Relaxed structures from a DFT study of N on C's site at the C core of the basal 30° Shockley partial in SiC (P63mc)

They can include metastable forms and reference structures, such as a clean host or a free molecule. Learned potentials proposed many of the starting structures, and made any amorphous part.

The defect in the dipole's cell (C447NSi448, net moment 0.6 μB), relaxed in r2SCAN:
896
Lattice="19.1785 -20.1684 -0.681 18.2296 20.1684 0.7312 0 0 12.3107" pbc="T T T"
Si 20.817 -2.199 0.133
C 15.391 -0.332 0.085
Si 11.872 0.267 0.05
C 17.271 -17.956 0.191
Si 20.836 -17.332 0.194
C 20.89 -15.441 0.25
C 20.896 -5.352 0.242
Si 19.106 -4.729 0.229
C 19.049 -2.834 0.158
C 24.431 -2.799 0.185
Si 15.488 -2.217 0.19
Si 26.209 -2.136 0.197
C 15.554 -15.433 0.287
Si 19.116 -14.81 0.261
C 19.145 -12.912 0.294
C 24.505 -12.927 0.317
Si 15.588 -12.289 0.327
Si 20.929 -12.291 0.295
C 15.593 -10.4 0.325
C 20.934 -10.397 0.304
Si 17.371 -9.773 0.303
Si 22.716 -9.763 0.324
C 17.361 -7.877 0.284
C 22.706 -7.86 0.317
Si 15.583 -7.262 0.3
Si 20.919 -7.244 0.284
C 15.558 -5.373 0.27
Si 13.784 -4.76 0.317
Si 24.474 -4.695 0.278
C 13.716 -2.865 0.268
C 13.808 -12.901 0.366
C 10.259 -10.387 0.426
C 26.29 -10.403 0.385
Si 12.038 -9.775 0.376
C 12.033 -7.886 0.355
Si 10.256 -7.283 0.411
Si 26.285 -7.211 0.392
C 10.255 -5.387 0.41
C 26.28 -5.299 0.358
Si 10.237 -2.312 0.355
Si 28.072 -9.767 0.451
C 28.067 -7.855 0.476
Si 8.47 -4.788 0.493
Si 29.896 -4.698 0.542
C 8.497 -2.911 0.523
C 31.674 -5.35 0.595
C 29.94 -2.801 0.603
Si 4.996 -2.219 0.648
Si 8.663 0.246 0.594
C 3.222 -2.845 0.663
Si 31.755 -2.19 0.689
C 5.076 -0.328 0.745
C 31.881 -0.296 0.836
Si 3.324 0.315 0.774
Si 35.422 0.323 0.836
Si 30.144 0.346 0.91
C 3.428 2.203 0.871
Si 7.05 2.786 0.934
C 8.854 2.107 0.984
C 30.203 2.244 1.025
Si 33.741 2.846 0.961
C 7.094 4.683 0.996
Si 5.305 5.337 0.965
Si 7.114 7.861 1.043
Si 28.482 2.972 1.142
Si 10.698 5.297 1.122
Si 32.02 5.374 1.071
C 10.692 7.211 1.125
C 28.491 4.829 1.164
Si 26.712 5.42 1.241
C 26.71 7.3 1.232
Si 12.473 7.853 1.206
Si 28.49 7.904 1.173
C 12.466 9.753 1.215
Si 24.926 10.398 1.227
C 24.929 12.281 1.221
Si 12.473 12.924 1.247
C 24.997 2.253 1.315
C 12.498 4.682 1.256
C 23.182 4.754 1.322
Si 16.078 5.349 1.326
Si 21.405 5.372 1.342
C 16.053 7.245 1.283
C 21.385 7.264 1.309
Si 17.829 7.876 1.303
Si 23.155 7.896 1.284
C 17.819 9.765 1.291
C 23.15 9.777 1.265
Si 14.249 10.39 1.26
Si 19.597 10.399 1.291
C 14.254 12.29 1.28
C 19.604 12.292 1.298
Si 17.827 12.915 1.306
Si 23.156 12.907 1.268
C 17.853 14.804 1.337
C 23.174 14.791 1.299
Si 16.081 15.439 1.337
Si 21.408 15.431 1.335
Si 25.074 0.353 1.437
C 14.34 2.189 1.42
C 19.704 2.215 1.426
Si 12.524 2.788 1.352
Si 17.918 2.837 1.425
Si 23.223 2.865 1.371
C 17.865 4.725 1.357
C 16.133 17.334 1.398
Si 17.923 17.966 1.415
C 23.341 -0.297 1.526
Si 19.807 0.321 1.534
C 18.004 19.859 1.493
C 18.056 -0.322 1.573
Si 14.455 0.302 1.602
C 19.933 -17.959 1.718
Si 18.168 -17.328 1.738
C 16.384 -2.847 1.728
C 21.728 -2.822 1.695
Si 18.148 -2.209 1.684
Si 23.501 -2.181 1.689
C 12.663 -0.351 1.694
C 18.218 -15.438 1.794
Si 16.449 -14.807 1.825
Si 21.794 -14.816 1.798
C 21.823 -12.915 1.832
Si 18.256 -12.291 1.837
C 18.261 -10.4 1.841
Si 20.041 -9.768 1.839
C 14.695 -7.88 1.847
C 20.03 -7.871 1.824
Si 18.249 -7.254 1.816
C 18.223 -5.364 1.779
C 23.581 -5.334 1.819
Si 16.442 -4.74 1.793
Si 21.782 -4.717 1.775
C 27.206 -2.72 1.816
Si 12.832 -2.226 1.814
C 16.474 -12.911 1.857
Si 12.927 -12.276 1.915
Si 23.609 -12.294 1.853
C 12.929 -10.395 1.906
C 23.611 -10.395 1.87
Si 14.705 -9.773 1.868
Si 25.395 -9.759 1.914
C 25.388 -7.847 1.92
Si 12.916 -7.27 1.885
Si 23.598 -7.23 1.861
C 12.895 -5.38 1.868
Si 11.12 -4.762 1.948
Si 27.192 -4.653 1.903
C 11.075 -2.837 1.933
Si 9.366 -9.772 1.972
C 9.365 -7.889 1.956
Si 7.588 -7.277 2.02
Si 28.966 -7.223 2.033
C 7.599 -5.4 2.042
C 28.976 -5.317 2.05
Si 5.836 -4.751 2.103
Si 7.664 -2.256 2.119
Si 29.053 -2.158 2.143
Si 32.582 -4.721 2.158
C 5.881 -2.858 2.158
C 32.633 -2.825 2.227
Si 2.348 -2.207 2.213
C 7.828 -0.37 2.194
Si 34.433 -2.199 2.265
C 2.421 -0.314 2.29
Si 0.667 0.321 2.314
Si 6.021 0.291 2.274
Si 27.636 0.551 2.347
C 34.522 -0.305 2.364
Si 32.763 0.331 2.401
C 6.128 2.174 2.441
Si 4.343 2.821 2.427
C 29.274 -0.292 2.454
C 32.846 2.221 2.496
C 4.397 4.713 2.488
Si 9.783 2.729 2.617
Si 31.094 2.862 2.566
C 9.793 4.645 2.625
C 31.126 4.752 2.615
Si 8.001 5.31 2.56
C 8.011 7.222 2.587
C 27.619 2.37 2.705
Si 29.372 5.418 2.695
C 29.379 7.298 2.704
Si 9.794 7.85 2.654
C 9.789 9.756 2.679
Si 11.57 10.393 2.745
Si 25.852 2.918 2.825
C 25.828 4.793 2.798
Si 13.396 5.33 2.798
Si 24.055 5.397 2.844
C 13.376 7.23 2.76
C 18.722 7.255 2.849
C 24.045 7.283 2.82
Si 15.155 7.866 2.81
Si 20.494 7.884 2.845
Si 25.82 7.903 2.777
C 15.145 9.758 2.805
C 20.487 9.77 2.828
C 25.818 9.78 2.758
Si 16.926 10.394 2.828
Si 22.262 10.402 2.808
C 11.57 12.3 2.771
C 16.932 12.291 2.84
C 22.268 12.29 2.809
Si 15.153 12.916 2.829
Si 20.494 12.915 2.837
C 11.608 2.136 2.893
C 22.355 2.23 2.929
Si 15.24 2.826 2.948
C 15.192 4.713 2.866
C 20.527 4.736 2.892
Si 18.746 5.361 2.889
C 15.179 14.807 2.861
C 20.518 14.801 2.868
Si 18.749 15.436 2.886
C 18.797 17.329 2.943
C 26.053 -0.246 2.99
Si 22.446 0.336 3.046
C 17.037 2.206 2.973
Si 20.577 2.848 2.951
C 15.403 -0.334 3.131
C 20.698 -0.311 3.092
Si 17.151 0.312 3.088
C 19.046 -2.834 3.237
Si 20.814 -2.198 3.212
C 17.271 -17.956 3.268
Si 20.837 -17.332 3.269
C 20.891 -15.441 3.327
Si 19.116 -14.81 3.338
C 15.563 -5.376 3.346
C 20.895 -5.353 3.321
Si 19.105 -4.729 3.308
C 13.742 -2.868 3.331
C 24.447 -2.786 3.261
Si 15.493 -2.22 3.259
Si 26.237 -2.117 3.28
Si 11.792 0.261 3.296
C 15.555 -15.432 3.364
C 13.809 -12.902 3.444
C 19.144 -12.913 3.372
C 24.503 -12.923 3.395
Si 15.589 -12.29 3.404
Si 20.929 -12.291 3.372
C 15.594 -10.403 3.401
C 20.934 -10.397 3.381
Si 17.372 -9.774 3.38
Si 22.716 -9.763 3.402
C 12.034 -7.891 3.433
C 17.363 -7.879 3.36
C 22.705 -7.861 3.395
Si 15.585 -7.263 3.376
Si 20.919 -7.245 3.362
C 26.283 -5.299 3.434
Si 13.787 -4.76 3.386
Si 24.48 -4.689 3.355
C 10.257 -10.386 3.504
C 26.289 -10.402 3.462
Si 12.038 -9.776 3.452
Si 28.072 -9.767 3.528
Si 10.255 -7.288 3.485
Si 26.286 -7.211 3.468
C 10.249 -5.414 3.489
C 28.067 -7.855 3.553
Si 8.476 -4.792 3.583
Si 29.894 -4.699 3.625
C 8.477 -2.918 3.643
Si 10.225 -2.312 3.599
C 31.673 -5.351 3.674
C 3.224 -2.845 3.734
C 29.936 -2.803 3.693
Si 5 -2.219 3.718
Si 31.749 -2.186 3.773
C 5.084 -0.327 3.789
Si 3.328 0.315 3.831
Si 8.593 0.267 3.84
C 31.861 -0.293 3.932
Si 35.424 0.324 3.914
C 3.43 2.202 3.946
Si 30.104 0.354 4.005
Si 7.035 2.805 4.021
Si 33.742 2.847 4.038
Si 5.301 5.343 4.043
C 8.814 2.139 4.082
C 30.205 2.242 4.109
C 7.084 4.696 4.075
Si 32.021 5.374 4.148
Si 7.113 7.861 4.12
C 10.219 -0.505 4.157
Si 28.476 2.928 4.229
C 28.487 4.805 4.245
Si 10.699 5.299 4.197
C 10.692 7.212 4.202
C 12.504 4.689 4.329
Si 26.714 5.415 4.319
C 26.711 7.296 4.31
Si 12.474 7.853 4.283
Si 28.489 7.906 4.251
C 12.466 9.753 4.293
C 23.151 9.777 4.342
Si 14.249 10.39 4.338
Si 24.927 10.4 4.304
C 24.931 12.283 4.297
Si 12.473 12.924 4.325
Si 23.158 12.909 4.343
C 24.997 2.262 4.389
Si 12.538 2.8 4.423
Si 23.224 2.866 4.446
C 17.864 4.725 4.435
C 23.182 4.755 4.399
Si 16.077 5.349 4.404
Si 21.405 5.373 4.419
C 16.053 7.245 4.361
C 21.385 7.265 4.386
Si 17.828 7.876 4.381
Si 23.155 7.896 4.361
C 17.819 9.765 4.369
Si 19.597 10.399 4.369
C 14.254 12.291 4.358
C 19.604 12.292 4.376
Si 17.827 12.915 4.384
C 17.854 14.804 4.416
C 23.176 14.792 4.371
Si 16.082 15.439 4.415
Si 21.409 15.432 4.41
Si 25.113 0.37 4.497
C 14.357 2.192 4.492
C 19.703 2.215 4.505
Si 17.916 2.836 4.504
C 16.134 17.333 4.476
Si 17.924 17.965 4.493
C 23.361 -0.288 4.586
Si 19.798 0.32 4.614
C 18.005 19.859 4.572
C 12.849 -0.367 4.749
C 18.04 -0.32 4.654
Si 14.538 0.301 4.661
C 19.936 -17.96 4.796
Si 18.169 -17.329 4.816
C 16.381 -2.843 4.811
C 21.731 -2.819 4.77
Si 18.144 -2.208 4.764
Si 23.505 -2.173 4.761
C 18.218 -15.439 4.872
Si 16.449 -14.807 4.903
Si 21.791 -14.812 4.877
C 16.474 -12.911 4.936
C 21.821 -12.913 4.91
Si 18.255 -12.291 4.915
Si 23.609 -12.294 4.932
C 18.261 -10.401 4.919
C 23.612 -10.395 4.948
Si 14.71 -9.779 4.945
Si 20.041 -9.769 4.917
C 14.706 -7.893 4.924
C 20.03 -7.871 4.902
Si 18.248 -7.254 4.894
Si 23.599 -7.23 4.937
C 12.929 -5.419 4.943
C 18.222 -5.364 4.858
C 23.582 -5.334 4.893
Si 16.439 -4.738 4.87
Si 21.784 -4.716 4.851
C 27.197 -2.73 4.897
Si 12.876 -2.257 4.881
Si 12.927 -12.276 4.993
C 12.93 -10.395 4.984
Si 25.395 -9.759 4.992
C 9.366 -7.889 5.038
C 25.389 -7.846 4.997
Si 12.933 -7.289 4.96
Si 11.157 -4.838 5.016
Si 27.189 -4.657 4.982
C 11.169 -3.008 5.019
Si 9.366 -9.771 5.052
Si 7.588 -7.279 5.099
Si 28.966 -7.225 5.111
C 7.592 -5.405 5.123
C 28.973 -5.321 5.129
Si 5.828 -4.756 5.181
Si 32.583 -4.723 5.235
C 5.847 -2.87 5.241
Si 7.601 -2.248 5.198
Si 29.023 -2.146 5.222
C 32.638 -2.828 5.302
Si 2.356 -2.207 5.292
Si 34.435 -2.199 5.341
C 7.616 -0.358 5.293
C 2.44 -0.314 5.367
C 34.528 -0.306 5.439
Si 0.675 0.32 5.391
Si 5.928 0.307 5.365
C 29.161 -0.261 5.515
Si 32.775 0.333 5.47
C 6.103 2.188 5.522
Si 4.333 2.833 5.507
C 32.849 2.222 5.573
Si 31.098 2.864 5.641
C 4.391 4.721 5.566
Si 8.003 5.311 5.636
Si 9.799 2.744 5.683
C 9.798 4.654 5.702
C 31.128 4.754 5.692
C 8.011 7.223 5.665
Si 9.794 7.85 5.732
C 27.591 2.374 5.779
Si 29.374 5.42 5.764
C 13.375 7.228 5.839
C 29.379 7.299 5.779
C 9.789 9.756 5.757
C 25.817 9.781 5.835
Si 11.57 10.393 5.822
C 11.57 12.3 5.849
C 10.246 -0.515 5.898
Si 25.838 2.929 5.9
C 15.19 4.712 5.947
C 25.822 4.799 5.878
Si 13.394 5.327 5.88
Si 24.052 5.4 5.922
C 18.722 7.255 5.927
C 24.043 7.285 5.898
Si 15.154 7.865 5.888
Si 20.495 7.884 5.923
Si 25.819 7.904 5.854
C 15.145 9.758 5.883
C 20.487 9.77 5.906
Si 16.926 10.394 5.905
Si 22.263 10.402 5.886
C 16.932 12.29 5.918
C 22.27 12.292 5.887
Si 15.153 12.915 5.907
Si 20.496 12.915 5.915
C 15.18 14.806 5.938
C 20.52 14.802 5.946
C 25.947 -0.284 6.046
C 11.638 2.154 5.951
C 22.359 2.23 6.006
Si 15.236 2.825 6.028
Si 20.579 2.847 6.028
C 20.528 4.736 5.97
Si 18.747 5.361 5.966
Si 18.75 15.437 5.963
C 18.801 17.331 6.021
Si 22.457 0.336 6.113
Si 27.59 0.555 6.142
C 17.034 2.206 6.055
C 15.395 -0.33 6.241
C 20.706 -0.311 6.165
Si 11.868 0.27 6.197
Si 17.147 0.313 6.185
C 17.271 -17.956 6.346
Si 20.836 -17.332 6.349
C 19.049 -2.834 6.315
C 24.431 -2.799 6.34
Si 15.493 -2.217 6.347
Si 20.817 -2.199 6.289
C 15.554 -15.433 6.442
C 20.89 -15.441 6.405
Si 19.116 -14.81 6.417
C 19.144 -12.913 6.45
C 17.362 -7.879 6.44
Si 20.92 -7.244 6.439
C 15.563 -5.376 6.426
C 20.896 -5.353 6.398
Si 19.106 -4.729 6.384
Si 24.473 -4.695 6.433
C 13.742 -2.864 6.431
Si 26.209 -2.136 6.352
C 13.808 -12.902 6.522
C 24.505 -12.926 6.473
Si 15.588 -12.29 6.483
Si 20.929 -12.291 6.45
C 15.594 -10.403 6.482
C 20.934 -10.397 6.459
C 26.289 -10.402 6.54
Si 12.038 -9.776 6.531
Si 17.372 -9.774 6.459
Si 22.716 -9.763 6.48
C 12.034 -7.891 6.51
C 22.706 -7.86 6.473
Si 15.585 -7.263 6.453
Si 26.285 -7.211 6.547
C 26.28 -5.299 6.514
Si 13.786 -4.758 6.463
Si 10.248 -2.314 6.49
C 10.258 -10.387 6.583
Si 28.072 -9.767 6.606
C 28.067 -7.855 6.631
Si 10.255 -7.287 6.57
C 10.251 -5.412 6.575
Si 8.479 -4.786 6.648
Si 29.896 -4.698 6.698
C 8.491 -2.908 6.69
Si 8.666 0.253 6.744
C 31.674 -5.35 6.751
C 3.224 -2.845 6.82
C 29.94 -2.801 6.758
Si 5 -2.22 6.805
Si 31.755 -2.19 6.844
C 5.077 -0.328 6.902
Si 3.325 0.315 6.93
C 31.881 -0.296 6.991
Si 35.422 0.323 6.991
C 3.428 2.202 7.026
Si 30.144 0.346 7.065
C 8.849 2.115 7.141
Si 7.049 2.789 7.089
Si 33.741 2.846 7.117
Si 5.304 5.338 7.12
C 30.203 2.244 7.181
C 7.092 4.686 7.151
Si 32.02 5.374 7.226
Si 7.113 7.861 7.198
Si 28.482 2.972 7.298
C 28.491 4.829 7.319
Si 10.698 5.297 7.277
C 10.692 7.211 7.281
Si 28.49 7.904 7.329
C 12.498 4.683 7.413
Si 26.712 5.42 7.396
C 16.053 7.245 7.439
C 26.71 7.299 7.387
Si 12.473 7.853 7.362
Si 23.155 7.896 7.439
C 12.466 9.753 7.371
C 17.819 9.765 7.446
C 23.151 9.777 7.42
Si 14.249 10.39 7.416
Si 19.597 10.399 7.446
Si 24.927 10.398 7.382
C 14.254 12.29 7.436
C 24.93 12.281 7.377
Si 12.473 12.924 7.402
Si 23.158 12.908 7.423
C 24.997 2.253 7.471
Si 12.524 2.788 7.505
Si 23.223 2.865 7.526
C 17.865 4.725 7.513
C 23.182 4.754 7.477
Si 16.078 5.349 7.482
Si 21.405 5.372 7.497
C 21.385 7.265 7.464
Si 17.829 7.876 7.459
C 19.604 12.292 7.453
Si 17.827 12.915 7.462
C 17.854 14.804 7.493
C 23.176 14.791 7.454
Si 16.081 15.439 7.492
Si 21.409 15.431 7.49
Si 25.074 0.353 7.592
C 14.34 2.189 7.574
C 19.704 2.215 7.582
Si 17.918 2.838 7.58
C 16.134 17.334 7.553
Si 17.923 17.966 7.57
C 18.004 19.859 7.648
C 18.057 -0.322 7.73
C 23.341 -0.296 7.681
Si 19.807 0.321 7.689
Si 18.15 -2.209 7.842
Si 23.501 -2.181 7.844
C 12.664 -0.353 7.846
Si 14.455 0.301 7.752
C 19.933 -17.959 7.874
Si 18.168 -17.328 7.894
C 18.218 -15.438 7.95
C 18.224 -5.364 7.936
Si 16.443 -4.74 7.946
Si 21.783 -4.717 7.93
C 16.388 -2.847 7.889
C 21.728 -2.822 7.85
Si 16.449 -14.807 7.981
Si 21.794 -14.816 7.954
C 16.474 -12.911 8.014
C 21.823 -12.916 7.987
Si 18.256 -12.291 7.993
Si 23.609 -12.294 8.009
C 18.261 -10.4 7.997
C 23.612 -10.396 8.025
Si 14.705 -9.773 8.023
Si 20.041 -9.768 7.995
C 14.695 -7.88 8.001
C 20.031 -7.871 7.98
Si 12.916 -7.27 8.035
Si 18.249 -7.254 7.971
Si 23.598 -7.23 8.016
C 12.895 -5.379 8.02
C 23.581 -5.334 7.975
C 27.206 -2.72 7.971
Si 12.833 -2.228 7.954
Si 12.927 -12.276 8.071
C 12.929 -10.395 8.063
Si 9.366 -9.773 8.131
Si 25.395 -9.76 8.07
C 9.365 -7.89 8.118
C 25.388 -7.847 8.075
Si 11.119 -4.763 8.09
Si 27.192 -4.653 8.059
C 11.074 -2.835 8.12
Si 7.588 -7.278 8.176
Si 28.966 -7.223 8.188
C 7.6 -5.401 8.199
C 28.976 -5.317 8.205
Si 5.836 -4.751 8.259
Si 32.582 -4.721 8.314
C 5.884 -2.858 8.321
Si 7.668 -2.258 8.269
Si 29.053 -2.158 8.299
C 32.633 -2.825 8.382
Si 2.348 -2.207 8.369
Si 34.432 -2.199 8.42
C 7.833 -0.371 8.35
C 2.422 -0.314 8.446
Si 6.024 0.29 8.43
C 34.522 -0.305 8.519
Si 0.667 0.321 8.469
Si 27.636 0.551 8.502
C 29.274 -0.292 8.61
Si 32.763 0.331 8.557
C 6.129 2.174 8.597
Si 4.344 2.821 8.583
C 4.398 4.713 8.643
C 32.846 2.221 8.651
Si 31.094 2.862 8.722
Si 8.001 5.31 8.715
C 8.011 7.222 8.742
Si 9.78 2.728 8.768
C 9.793 4.644 8.781
C 31.126 4.752 8.771
Si 9.794 7.85 8.809
C 9.788 9.756 8.835
C 27.619 2.37 8.861
Si 29.372 5.418 8.85
C 13.376 7.23 8.916
C 29.378 7.298 8.86
Si 25.82 7.903 8.932
C 25.817 9.78 8.913
Si 11.57 10.393 8.9
C 11.57 12.3 8.926
C 11.607 2.131 9.047
Si 25.852 2.918 8.98
C 15.191 4.711 9.022
C 20.527 4.736 9.048
C 25.828 4.793 8.953
Si 13.396 5.329 8.954
Si 18.746 5.361 9.044
Si 24.055 5.397 9
C 18.722 7.254 9.005
C 24.045 7.283 8.976
Si 15.155 7.866 8.966
Si 20.494 7.884 9.001
C 15.145 9.758 8.961
C 20.487 9.77 8.984
Si 16.926 10.394 8.983
Si 22.262 10.402 8.963
C 16.932 12.291 8.996
C 22.268 12.29 8.964
Si 15.153 12.916 8.984
Si 20.494 12.915 8.992
C 15.179 14.807 9.016
C 20.518 14.801 9.023
Si 18.749 15.436 9.041
C 26.054 -0.246 9.145
C 17.035 2.204 9.129
C 22.355 2.23 9.085
Si 15.238 2.823 9.102
Si 20.577 2.848 9.107
C 18.797 17.329 9.099
C 20.698 -0.311 9.248
Si 17.151 0.311 9.243
Si 22.446 0.336 9.201
C 15.401 -0.337 9.286
C 17.271 -17.956 9.423
Si 20.837 -17.333 9.425
C 19.047 -2.834 9.395
C 24.447 -2.786 9.417
Si 15.493 -2.22 9.414
Si 20.815 -2.198 9.369
Si 26.237 -2.117 9.436
Si 11.794 0.258 9.439
C 15.554 -15.432 9.519
C 20.891 -15.442 9.483
Si 19.116 -14.81 9.494
C 19.145 -12.913 9.528
Si 20.929 -12.291 9.527
C 20.934 -10.397 9.537
Si 17.372 -9.773 9.536
C 17.361 -7.878 9.516
Si 15.584 -7.262 9.53
Si 20.919 -7.245 9.518
C 15.561 -5.375 9.501
C 20.895 -5.353 9.477
Si 13.787 -4.762 9.531
Si 19.105 -4.729 9.463
Si 24.48 -4.689 9.51
C 13.727 -2.87 9.491
C 13.809 -12.901 9.6
C 24.504 -12.924 9.55
Si 15.589 -12.289 9.56
C 15.593 -10.4 9.557
C 26.29 -10.403 9.618
Si 12.038 -9.775 9.607
Si 22.716 -9.764 9.558
C 12.033 -7.886 9.588
C 22.706 -7.862 9.551
Si 10.255 -7.286 9.642
Si 26.286 -7.211 9.624
C 26.283 -5.299 9.589
C 10.258 -10.385 9.661
Si 28.072 -9.767 9.683
C 28.067 -7.855 9.708
C 10.253 -5.393 9.651
Si 8.468 -4.796 9.738
Si 10.22 -2.311 9.732
C 31.673 -5.351 9.829
Si 29.894 -4.699 9.78
C 8.491 -2.923 9.811
C 29.936 -2.803 9.848
C 3.223 -2.845 9.89
Si 4.998 -2.219 9.873
Si 31.749 -2.186 9.929
C 5.086 -0.328 9.945
Si 3.328 0.315 9.987
Si 8.596 0.259 9.993
C 31.861 -0.293 10.088
Si 35.424 0.324 10.069
C 3.43 2.202 10.101
Si 30.104 0.354 10.16
C 8.82 2.129 10.237
Si 7.037 2.801 10.175
Si 33.741 2.847 10.194
C 7.087 4.692 10.231
Si 5.302 5.341 10.198
C 10.227 -0.532 10.318
C 30.205 2.242 10.265
Si 32.021 5.374 10.303
Si 7.113 7.86 10.276
Si 28.476 2.928 10.384
C 28.487 4.805 10.4
Si 10.699 5.297 10.351
C 10.693 7.211 10.357
Si 12.474 7.853 10.439
Si 28.489 7.906 10.406
C 12.466 9.753 10.448
C 24.997 2.263 10.545
C 12.503 4.686 10.484
Si 26.714 5.415 10.474
C 16.053 7.244 10.516
C 21.385 7.265 10.542
C 26.711 7.297 10.465
Si 17.828 7.876 10.537
Si 23.155 7.896 10.516
C 17.819 9.764 10.524
C 23.151 9.777 10.497
Si 14.249 10.39 10.493
Si 19.597 10.399 10.524
Si 24.926 10.399 10.459
C 14.254 12.29 10.513
C 19.604 12.292 10.531
C 24.929 12.282 10.453
Si 12.473 12.924 10.48
Si 17.827 12.915 10.54
Si 23.156 12.908 10.499
C 23.175 14.791 10.527
C 14.352 2.184 10.647
Si 12.535 2.796 10.577
Si 23.224 2.866 10.601
C 17.864 4.724 10.591
C 23.182 4.755 10.554
Si 16.077 5.348 10.56
Si 21.405 5.373 10.574
C 17.854 14.804 10.571
Si 16.081 15.439 10.57
Si 21.408 15.431 10.565
C 16.134 17.333 10.631
Si 17.923 17.966 10.648
C 23.362 -0.288 10.742
Si 25.113 0.37 10.653
C 19.702 2.215 10.661
Si 17.915 2.835 10.659
C 18.004 19.859 10.727
C 18.039 -0.321 10.81
Si 14.538 0.294 10.816
Si 19.797 0.32 10.769
C 21.732 -2.819 10.925
Si 18.144 -2.208 10.92
Si 23.506 -2.173 10.917
C 12.839 -0.382 10.904
C 19.935 -17.96 10.951
Si 18.169 -17.329 10.971
C 18.218 -15.439 11.028
Si 21.792 -14.812 11.032
Si 18.247 -7.253 11.049
C 18.22 -5.363 11.013
C 23.582 -5.334 11.049
Si 16.438 -4.738 11.026
Si 21.785 -4.716 11.007
C 16.378 -2.843 10.966
Si 12.897 -2.252 11.031
Si 16.449 -14.807 11.059
C 16.474 -12.91 11.091
C 21.821 -12.913 11.065
Si 12.927 -12.275 11.148
Si 18.256 -12.291 11.071
Si 23.609 -12.295 11.087
C 12.929 -10.392 11.14
C 18.261 -10.4 11.074
C 23.612 -10.396 11.103
Si 14.707 -9.775 11.101
Si 20.04 -9.769 11.073
Si 25.395 -9.759 11.147
C 14.7 -7.884 11.079
C 20.029 -7.871 11.058
Si 12.926 -7.283 11.115
Si 23.599 -7.23 11.092
C 12.915 -5.392 11.098
Si 27.189 -4.657 11.137
C 27.198 -2.731 11.052
Si 9.367 -9.771 11.208
C 9.366 -7.884 11.194
C 25.389 -7.846 11.152
Si 11.15 -4.845 11.169
N 11.159 -3.01 11.162
Si 7.584 -7.281 11.255
Si 28.966 -7.225 11.266
C 7.589 -5.406 11.279
C 28.974 -5.321 11.284
Si 5.823 -4.758 11.337
Si 32.583 -4.723 11.391
C 5.846 -2.871 11.396
Si 2.354 -2.207 11.446
Si 7.595 -2.247 11.352
Si 29.023 -2.146 11.378
C 7.62 -0.361 11.449
C 32.638 -2.828 11.457
Si 34.435 -2.199 11.496
C 2.439 -0.314 11.522
Si 0.675 0.32 11.546
Si 5.928 0.306 11.521
C 34.528 -0.306 11.594
Si 32.775 0.333 11.625
C 29.161 -0.261 11.671
C 6.105 2.187 11.677
C 32.849 2.222 11.728
Si 4.334 2.832 11.662
C 4.392 4.72 11.721
Si 9.8 2.742 11.838
Si 31.098 2.864 11.796
C 31.128 4.754 11.848
Si 8.004 5.309 11.792
C 8.011 7.221 11.82
C 27.591 2.374 11.934
C 9.799 4.651 11.857
Si 29.374 5.42 11.919
C 29.379 7.299 11.934
Si 9.794 7.849 11.887
C 9.789 9.755 11.912
C 10.261 -0.547 12.041
C 25.822 4.799 12.033
Si 13.393 5.326 12.034
C 13.375 7.228 11.994
Si 15.154 7.865 12.043
Si 25.82 7.904 12.009
C 15.144 9.758 12.038
C 25.818 9.782 11.99
Si 11.57 10.393 11.978
Si 22.262 10.402 12.041
C 11.57 12.3 12.004
C 22.269 12.291 12.042
C 11.638 2.146 12.107
Si 25.838 2.929 12.055
C 15.189 4.71 12.101
C 20.528 4.736 12.125
Si 18.747 5.36 12.121
Si 24.052 5.4 12.077
C 18.722 7.254 12.082
C 24.043 7.286 12.054
Si 20.495 7.884 12.078
C 20.487 9.77 12.061
Si 16.926 10.394 12.06
C 16.932 12.29 12.073
Si 15.153 12.915 12.062
Si 20.495 12.915 12.07
C 15.18 14.806 12.093
C 20.519 14.802 12.101
Si 18.749 15.437 12.119
C 25.947 -0.284 12.201
C 17.032 2.205 12.21
C 22.359 2.23 12.162
Si 15.235 2.823 12.184
Si 20.578 2.847 12.184
C 18.8 17.331 12.176
C 20.706 -0.311 12.32
Si 17.145 0.312 12.34
Si 22.457 0.336 12.269
Si 27.59 0.555 12.297
